Relaxed crystal structures

V2O3 (Ibca), relaxed in r2SCAN+U:
{"group": "Ibca", "cell": {"a": 9.347, "b": 9.359, "c": 9.518}, "sites": [["V", "8a", 0, 0, 0], ["V", "8c", 0.2198, 0, 0.25], ["V", "8d", 0.25, 0.2171, 0], ["V", "8e", 0, 0.25, 0.2818], ["O", "16f", 0.0967, 0.1409, 0.1288], ["O", "16f", 0.1265, 0.0937, 0.8584], ["O", "16f", 0.146, 0.1317, 0.3993]]}

V3O5 (C2/c), relaxed in r2SCAN+U:
{"group": "C2/c", "cell": {"a": 10.084, "b": 5.049, "c": 6.963, "beta": 112.37}, "sites": [["V", "4a", 0, 0, 0], ["V", "8f", 0.1292, 0.4885, 0.2199], ["O", "4e", 0, 0.8063, 0.25], ["O", "8f", 0.0796, 0.3381, 0.4465], ["O", "8f", 0.1877, 0.1339, 0.1551]]}

V5O9 (P-1), relaxed in r2SCAN+U:
{"group": "P-1", "cell": {"a": 5.504, "b": 6.952, "c": 8.759, "alpha": 96.95, "beta": 112.09, "gamma": 108.14}, "sites": [["V", "2i", 0.5572, 0.3387, 0.1948], ["V", "2i", 0.5724, 0.8569, 0.2125], ["V", "2i", 0.1381, 0.6778, 0.4161], ["V", "2i", 0.1586, 0.1836, 0.4235], ["V", "1a", 0, 0, 0], ["V", "1c", 0, 0.5, 0], ["O", "2i", 0.3971, 0.0414, 0.1417], ["O", "2i", 0.9223, 0.9972, 0.2043], ["O", "2i", 0.2144, 0.689, 0.2438], ["O", "2i", 0.7357, 0.6506, 0.327], ["O", "2i", 0.9487, 0.3684, 0.3672], ["O", "2i", 0.483, 0.2984, 0.4205], ["O", "2i", 0.7774, 0.0358, 0.4648], ["O", "2i", 0.1743, 0.3089, 0.0804], ["O", "2i", 0.3511, 0.654, 0.9792]]}

V5O9 (P-1), relaxed in r2SCAN+U:
{"group": "P-1", "cell": {"a": 5.496, "b": 6.964, "c": 8.657, "alpha": 96.28, "beta": 112.13, "gamma": 108.02}, "sites": [["V", "2i", 0.5548, 0.3432, 0.2059], ["V", "2i", 0.5669, 0.8528, 0.2048], ["V", "2i", 0.143, 0.677, 0.4185], ["V", "2i", 0.1497, 0.177, 0.4234], ["V", "1a", 0, 0, 0], ["V", "1c", 0, 0.5, 0], ["O", "2i", 0.3941, 0.037, 0.1376], ["O", "2i", 0.9157, 0.9917, 0.1957], ["O", "2i", 0.2188, 0.6889, 0.2435], ["O", "2i", 0.7339, 0.652, 0.3178], ["O", "2i", 0.9576, 0.3735, 0.3681], ["O", "2i", 0.4961, 0.3025, 0.4122], ["O", "2i", 0.7721, 0.0343, 0.4554], ["O", "2i", 0.1737, 0.306, 0.0807], ["O", "2i", 0.35, 0.656, 0.978]]}

BaV6O12 (I4/m), relaxed in r2SCAN+U:
{"group": "I4/m", "cell": {"a": 9.843, "c": 9.078}, "sites": [["Ba", "4e", 0, 0, 0.2147], ["V", "8h", 0.3442, 0.1601, 0], ["V", "16i", 0.3467, 0.1636, 0.337], ["O", "8h", 0.1485, 0.1994, 0], ["O", "16i", 0.1596, 0.2002, 0.333], ["O", "8h", 0.541, 0.1617, 0], ["O", "16i", 0.5333, 0.1705, 0.3262]]}

V6O11 (P-1), relaxed in r2SCANh:
{"group": "P-1", "cell": {"a": 5.47, "b": 6.943, "c": 9.573, "alpha": 89.37, "beta": 100.04, "gamma": 108.16}, "sites": [["V", "2i", 0.2133, 0.1329, 0.0817], ["V", "2i", 0.2516, 0.6429, 0.0875], ["V", "2i", 0.7011, 0.4242, 0.2466], ["V", "2i", 0.7014, 0.9406, 0.2573], ["V", "2i", 0.1765, 0.7017, 0.4306], ["V", "2i", 0.1947, 0.2048, 0.4384], ["O", "2i", 0.5578, 0.1381, 0.2047], ["O", "2i", 0.0522, 0.0795, 0.2565], ["O", "2i", 0.3342, 0.7579, 0.2905], ["O", "2i", 0.8147, 0.7016, 0.3571], ["O", "2i", 0.009, 0.4049, 0.3916], ["O", "2i", 0.5174, 0.3206, 0.4343], ["O", "2i", 0.7923, 0.0454, 0.4708], ["O", "2i", 0.3679, 0.4178, 0.1537], ["O", "2i", 0.6071, 0.8047, 0.0802], ["O", "2i", 0.8763, 0.4814, 0.1115], ["O", "2i", 0.1065, 0.8523, 0.0304]]}

VO2 (Pca21), relaxed in HSE06:
{"group": "Pca2_1", "cell": {"a": 5.335, "b": 4.452, "c": 4.889}, "sites": [["V", "4a", 0.082, 0.2484, 0], ["O", "4a", 0.1121, 0.4802, 0.3521], ["O", "4a", 0.1328, 0.0279, 0.6736]]}
